Relaxed structures from a DFT study of RuCpEt(CO)2 adsorbed on Si(100)-(2×1), with one Cl on each dimer atom

They can include metastable forms and reference structures, such as a clean host or a free molecule. Learned potentials proposed many of the starting structures, and made any amorphous part.

A slab (C9Cl8H26O2RuSi56), relaxed in r2SCAN+rVV10 with the first 32 atoms held:
102
Lattice="10.8715 0 0 0 10.8715 0 0 0 32" pbc="T T F"
H 0.805 0.805 5.004
H 6.24 0.804 5
H 1.913 1.913 5.004
H 7.35 1.914 5
H 3.523 3.523 5.004
H 8.958 3.522 5
H 4.63 4.63 5.004
H 10.068 4.632 5
H 0.804 6.24 5
H 6.241 6.241 5.004
H 7.348 7.348 5.004
H 1.914 7.35 5
H 3.522 8.958 5
H 8.959 8.959 5.004
H 4.632 10.068 5
H 10.066 10.066 5.004
Si 0 0 5.927
Si 5.436 0 5.927
Si 2.718 2.718 5.927
Si 8.154 2.718 5.927
Si 0 5.436 5.927
Si 5.436 5.436 5.927
Si 2.718 8.154 5.927
Si 8.154 8.154 5.927
Si 4.077 1.359 7.286
Si 9.513 1.359 7.286
Si 1.359 4.077 7.286
Si 6.795 4.077 7.286
Si 4.077 6.795 7.286
Si 9.513 6.795 7.286
Si 1.359 9.513 7.286
Si 6.795 9.513 7.286
Si 8.132 0.022 8.642
Si 5.458 2.696 8.644
Si 10.85 2.74 8.642
Si 8.176 5.414 8.643
Si 2.697 5.457 8.642
Si 0.022 8.132 8.643
Si 5.415 8.176 8.641
Si 2.74 10.85 8.644
Si 1.359 1.361 9.922
Si 4.076 4.076 9.923
Si 6.794 6.795 9.921
Si 9.512 9.513 9.922
Si 6.796 1.359 10.078
Si 9.513 4.074 10.077
Si 1.36 6.793 10.076
Si 4.08 9.513 10.076
Si 10.87 0.003 11.242
Si 2.718 2.718 11.247
Si 5.435 5.436 11.243
Si 8.15 8.155 11.243
Si 5.439 0 11.477
Si 8.155 2.715 11.477
Si 0.002 5.432 11.471
Si 2.722 8.152 11.469
Si 9.579 1.291 12.732
Si 4.013 1.424 12.726
Si 1.424 4.01 12.73
Si 6.729 4.142 12.724
Si 4.145 6.731 12.725
Si 9.447 6.857 12.714
Si 6.863 9.448 12.731
Si 1.299 9.581 12.712
Si 2.219 0.497 13.94
Si 0.509 2.208 13.942
Si 4.933 3.221 13.94
Si 3.223 4.934 13.938
Si 7.649 5.943 13.929
Si 5.939 7.652 13.943
Si 10.38 8.65 13.917
Si 8.668 10.358 13.945
Cl 0.034 8.128 15.836
Cl 0.024 2.692 15.887
Cl 5.43 2.721 15.875
Cl 2.731 5.446 15.875
Cl 8.145 5.435 15.868
Cl 5.436 8.136 15.875
Cl 8.202 10.825 15.895
Cl 2.707 10.855 15.867
H 10.772 5.441 17.21
O 2.839 8.351 18.027
H 0.544 10.172 18.201
C 10.789 5.371 18.285
H 9.635 8.426 18.306
C 1.972 7.89 18.633
H 1.952 4.527 18.707
H 8.78 6.131 18.875
H 9.945 10.845 18.895
C 1.004 4.88 19.082
C 10.741 10.109 19.058
C 9.73 5.71 19.165
C 10.162 8.716 19.217
Ru 0.639 7.083 19.625
H 0.429 10.426 19.941
H 9.439 8.696 20.037
C 0.613 4.936 20.439
C 10.152 5.462 20.496
C 1.188 8.02 21.12
H 1.212 4.637 21.284
H 9.565 5.611 21.388
O 1.53 8.581 22.067

A slab (C9Cl8H26O2RuSi56), relaxed in r2SCAN+rVV10 with the first 32 atoms held:
102
Lattice="10.8715 0 0 0 10.8715 0 0 0 32" pbc="T T F"
H 0.805 0.805 5.004
H 6.24 0.804 5
H 1.913 1.913 5.004
H 7.35 1.914 5
H 3.523 3.523 5.004
H 8.958 3.522 5
H 4.63 4.63 5.004
H 10.068 4.632 5
H 0.804 6.24 5
H 6.241 6.241 5.004
H 7.348 7.348 5.004
H 1.914 7.35 5
H 3.522 8.958 5
H 8.959 8.959 5.004
H 4.632 10.068 5
H 10.066 10.066 5.004
Si 0 0 5.927
Si 5.436 0 5.927
Si 2.718 2.718 5.927
Si 8.154 2.718 5.927
Si 0 5.436 5.927
Si 5.436 5.436 5.927
Si 2.718 8.154 5.927
Si 8.154 8.154 5.927
Si 4.077 1.359 7.286
Si 9.513 1.359 7.286
Si 1.359 4.077 7.286
Si 6.795 4.077 7.286
Si 4.077 6.795 7.286
Si 9.513 6.795 7.286
Si 1.359 9.513 7.286
Si 6.795 9.513 7.286
Si 8.132 0.022 8.641
Si 5.458 2.696 8.643
Si 10.851 2.739 8.643
Si 8.175 5.415 8.643
Si 2.696 5.458 8.641
Si 0.022 8.132 8.643
Si 5.413 8.177 8.643
Si 2.74 10.85 8.644
Si 1.36 1.359 9.925
Si 4.074 4.076 9.92
Si 6.794 6.796 9.922
Si 9.513 9.515 9.921
Si 6.794 1.356 10.076
Si 9.514 4.076 10.076
Si 1.361 6.795 10.076
Si 4.077 9.513 10.079
Si -0.001 0.001 11.247
Si 2.719 2.718 11.248
Si 5.429 5.437 11.24
Si 8.153 8.158 11.242
Si 5.436 0 11.477
Si 8.155 2.713 11.47
Si 0.004 5.434 11.471
Si 2.718 8.154 11.476
Si 9.578 1.293 12.729
Si 4.012 1.425 12.731
Si 1.425 4.01 12.728
Si 6.723 4.136 12.709
Si 4.14 6.728 12.729
Si 9.452 6.863 12.713
Si 6.862 9.448 12.729
Si 1.293 9.579 12.727
Si 2.213 0.504 13.942
Si 0.502 2.216 13.946
Si 4.936 3.223 13.943
Si 3.221 4.93 13.943
Si 7.653 5.931 13.906
Si 5.947 7.643 13.934
Si 10.365 8.657 13.936
Si 8.657 10.369 13.946
Cl 8.164 5.403 15.829
Cl 2.716 0 15.874
Cl 0.001 2.715 15.876
Cl 5.457 2.738 15.875
Cl 2.713 5.421 15.878
Cl 5.48 8.117 15.886
Cl 10.86 8.153 15.873
Cl 8.175 10.864 15.884
H 10.344 5.71 17.472
H 6.524 6.11 18.07
H 8.611 7.788 18.142
O 8.429 2.629 18.304
H 1.625 6.693 18.346
H 0.375 4.556 18.436
C 10.694 5.497 18.484
C 8.639 3.629 18.838
C 7.072 6.398 18.953
C 0.735 6.606 18.981
C 8.168 7.294 18.994
H 0.244 7.582 18.973
Ru 8.921 5.243 19.696
H 1.082 6.424 20.001
C 6.805 5.954 20.286
C 8.6 7.403 20.347
H 6.027 5.27 20.582
H 9.4 8.024 20.715
C 10.034 4.418 20.914
C 7.749 6.572 21.139
O 10.731 3.915 21.682
H 7.819 6.437 22.208

A slab (C9Cl8H26O2RuSi56), relaxed in r2SCAN+rVV10 with the first 32 atoms held:
102
Lattice="10.8715 0 0 0 10.8715 0 0 0 32" pbc="T T F"
H 0.805 0.805 5.004
H 6.24 0.804 5
H 1.913 1.913 5.004
H 7.35 1.914 5
H 3.523 3.523 5.004
H 8.958 3.522 5
H 4.63 4.63 5.004
H 10.068 4.632 5
H 0.804 6.24 5
H 6.241 6.241 5.004
H 7.348 7.348 5.004
H 1.914 7.35 5
H 3.522 8.958 5
H 8.959 8.959 5.004
H 4.632 10.068 5
H 10.066 10.066 5.004
Si 0 0 5.927
Si 5.436 0 5.927
Si 2.718 2.718 5.927
Si 8.154 2.718 5.927
Si 0 5.436 5.927
Si 5.436 5.436 5.927
Si 2.718 8.154 5.927
Si 8.154 8.154 5.927
Si 4.077 1.359 7.286
Si 9.513 1.359 7.286
Si 1.359 4.077 7.286
Si 6.795 4.077 7.286
Si 4.077 6.795 7.286
Si 9.513 6.795 7.286
Si 1.359 9.513 7.286
Si 6.795 9.513 7.286
Si 8.133 0.022 8.644
Si 5.458 2.696 8.641
Si 10.85 2.74 8.644
Si 8.175 5.415 8.642
Si 2.696 5.458 8.643
Si 0.022 8.132 8.642
Si 5.414 8.176 8.644
Si 2.74 10.851 8.642
Si 1.36 1.359 9.922
Si 4.077 4.075 9.921
Si 6.796 6.794 9.923
Si 9.515 9.512 9.922
Si 6.795 1.362 10.077
Si 9.511 4.079 10.078
Si 1.357 6.795 10.077
Si 4.076 9.515 10.076
Si 0.002 0 11.245
Si 2.719 2.716 11.245
Si 5.437 5.432 11.242
Si 8.158 8.152 11.244
Si 5.435 0.005 11.472
Si 8.153 2.72 11.476
Si 10.869 5.438 11.476
Si 2.713 8.158 11.471
Si 9.58 1.294 12.723
Si 4.011 1.426 12.73
Si 1.422 4.01 12.721
Si 6.729 4.143 12.732
Si 4.14 6.731 12.712
Si 9.448 6.863 12.734
Si 6.864 9.454 12.715
Si 1.291 9.579 12.729
Si 2.216 0.501 13.945
Si 0.504 2.214 13.94
Si 4.928 3.226 13.945
Si 3.217 4.938 13.926
Si 7.642 5.948 13.94
Si 5.935 7.659 13.916
Si 10.366 8.663 13.949
Si 8.653 10.375 13.939
Cl 5.423 8.161 15.843
Cl 2.724 0.001 15.877
Cl 8.139 0.024 15.859
Cl 0.004 2.72 15.873
Cl 5.403 2.742 15.892
Cl 2.7 5.445 15.858
Cl 8.102 5.474 15.894
Cl 10.861 8.172 15.882
H 5.203 5.547 17.496
H 5.97 10.364 17.994
O 8.158 8.389 18.142
H 4.087 8.727 18.154
H 4.493 0.312 18.494
C 5.12 5.616 18.568
C 7.232 8.067 18.749
C 5.232 10.432 18.797
H 3.104 6.515 18.863
C 4.57 9.093 19.064
H 7.069 4.77 19.283
C 4.004 6.104 19.293
C 6.107 5.197 19.519
Ru 5.8 7.46 19.748
H 5.744 10.82 19.681
H 3.791 9.199 19.824
C 4.292 6.015 20.68
C 5.599 5.441 20.815
C 6.311 8.538 21.158
H 3.635 6.295 21.487
H 6.105 5.234 21.745
O 6.63 9.188 22.055

A slab (C9Cl8H26O2RuSi56), relaxed in r2SCAN+rVV10 with the first 32 atoms held:
102
Lattice="10.8715 0 0 0 10.8715 0 0 0 32" pbc="T T F"
H 0.805 0.805 5.004
H 6.24 0.804 5
H 1.913 1.913 5.004
H 7.35 1.914 5
H 3.523 3.523 5.004
H 8.958 3.522 5
H 4.63 4.63 5.004
H 10.068 4.632 5
H 0.804 6.24 5
H 6.241 6.241 5.004
H 7.348 7.348 5.004
H 1.914 7.35 5
H 3.522 8.958 5
H 8.959 8.959 5.004
H 4.632 10.068 5
H 10.066 10.066 5.004
Si 0 0 5.927
Si 5.436 0 5.927
Si 2.718 2.718 5.927
Si 8.154 2.718 5.927
Si 0 5.436 5.927
Si 5.436 5.436 5.927
Si 2.718 8.154 5.927
Si 8.154 8.154 5.927
Si 4.077 1.359 7.286
Si 9.513 1.359 7.286
Si 1.359 4.077 7.286
Si 6.795 4.077 7.286
Si 4.077 6.795 7.286
Si 9.513 6.795 7.286
Si 1.359 9.513 7.286
Si 6.795 9.513 7.286
Si 8.132 0.022 8.643
Si 5.458 2.696 8.641
Si 10.85 2.74 8.644
Si 8.175 5.415 8.643
Si 2.696 5.458 8.643
Si 0.022 8.132 8.641
Si 5.414 8.176 8.644
Si 2.74 10.849 8.643
Si 1.36 1.358 9.923
Si 4.079 4.077 9.921
Si 6.795 6.796 9.925
Si 9.512 9.51 9.92
Si 6.793 1.359 10.076
Si 9.512 4.078 10.076
Si 1.359 6.797 10.076
Si 4.077 9.513 10.079
Si 2.722 2.717 11.242
Si 5.435 5.436 11.246
Si 8.154 8.155 11.247
Si 0.001 10.866 11.241
Si 5.436 0.001 11.475
Si 8.151 2.719 11.47
Si -0.001 5.44 11.472
Si 2.716 8.154 11.477
Si 9.573 1.288 12.712
Si 4.012 1.424 12.728
Si 1.427 4.015 12.715
Si 6.729 4.143 12.726
Si 4.141 6.729 12.727
Si 9.45 6.864 12.729
Si 6.862 9.45 12.728
Si 1.291 9.577 12.731
Si 2.21 0.508 13.938
Si 0.5 2.215 13.909
Si 4.934 3.221 13.942
Si 3.22 4.93 13.938
Si 7.649 5.943 13.935
Si 5.938 7.653 13.938
Si 10.366 8.66 13.95
Si 8.656 10.374 13.945
Cl 10.854 2.711 15.839
Cl 2.678 0.039 15.887
Cl 8.162 0.025 15.871
Cl 5.44 2.725 15.876
Cl 2.712 5.422 15.876
Cl 8.13 5.446 15.877
Cl 5.441 8.147 15.874
Cl 10.858 8.166 15.885
H 8.664 3.043 17.502
H 1.644 3.479 18.025
H 10.414 5.145 18.026
O 10.625 0.007 18.424
H 6.506 4.003 18.387
H 7.811 1.896 18.514
C 8.338 2.852 18.526
C 10.42 1.028 18.917
C 1.099 3.81 18.895
C 10.866 4.696 18.898
C 7.407 3.951 19.01
H 7.876 4.937 18.971
Ru 10.138 2.676 19.711
H 7.082 3.786 20.04
C 1.381 3.439 20.246
C 10.443 4.871 20.248
H 2.169 2.779 20.572
H 9.64 5.504 20.589
C 9.063 1.887 20.985
C 0.437 4.091 21.074
O 8.389 1.406 21.787
H 0.376 4.011 22.148
